Relaxed crystal structures

DyNi2P2 (I4/mmm), relaxed in r2SCAN:
{"group": "I4/mmm", "cell": {"a": 3.858, "c": 9.294}, "sites": [["Dy", "2a", 0, 0, 0], ["Ni", "4d", 0, 0.5, 0.25], ["P", "4e", 0, 0, 0.376]]}

CeFe2P2 (I4/mmm), relaxed in PBEsol:
{"group": "I4/mmm", "cell": {"a": 3.781, "c": 9.904}, "sites": [["Ce", "2a", 0, 0, 0], ["Fe", "4d", 0, 0.5, 0.25], ["P", "4e", 0, 0, 0.3602]]}

SmCo2P2 (P4/nmm), relaxed in r2SCAN:
{"group": "P4/nmm", "origin": 2, "cell": {"a": 3.957, "c": 9.043}, "sites": [["Sm", "2c", 0.25, 0.25, 0.2555], ["Co", "2a", 0.75, 0.25, 0], ["Co", "2c", 0.25, 0.25, 0.6113], ["P", "2b", 0.75, 0.25, 0.5], ["P", "2c", 0.25, 0.25, 0.8696]]}

SmCo2P2 (Pnma), relaxed in r2SCAN:
{"group": "Pnma", "cell": {"a": 8.627, "b": 3.724, "c": 9.368}, "sites": [["Sm", "4c", 0.2537, 0.25, 0.1687], ["Co", "4c", 0.0314, 0.25, 0.8986], ["Co", "4c", 0.0875, 0.25, 0.4541], ["P", "4c", 0.3403, 0.25, 0.4503], ["P", "4c", 0.4708, 0.25, 0.8334]]}
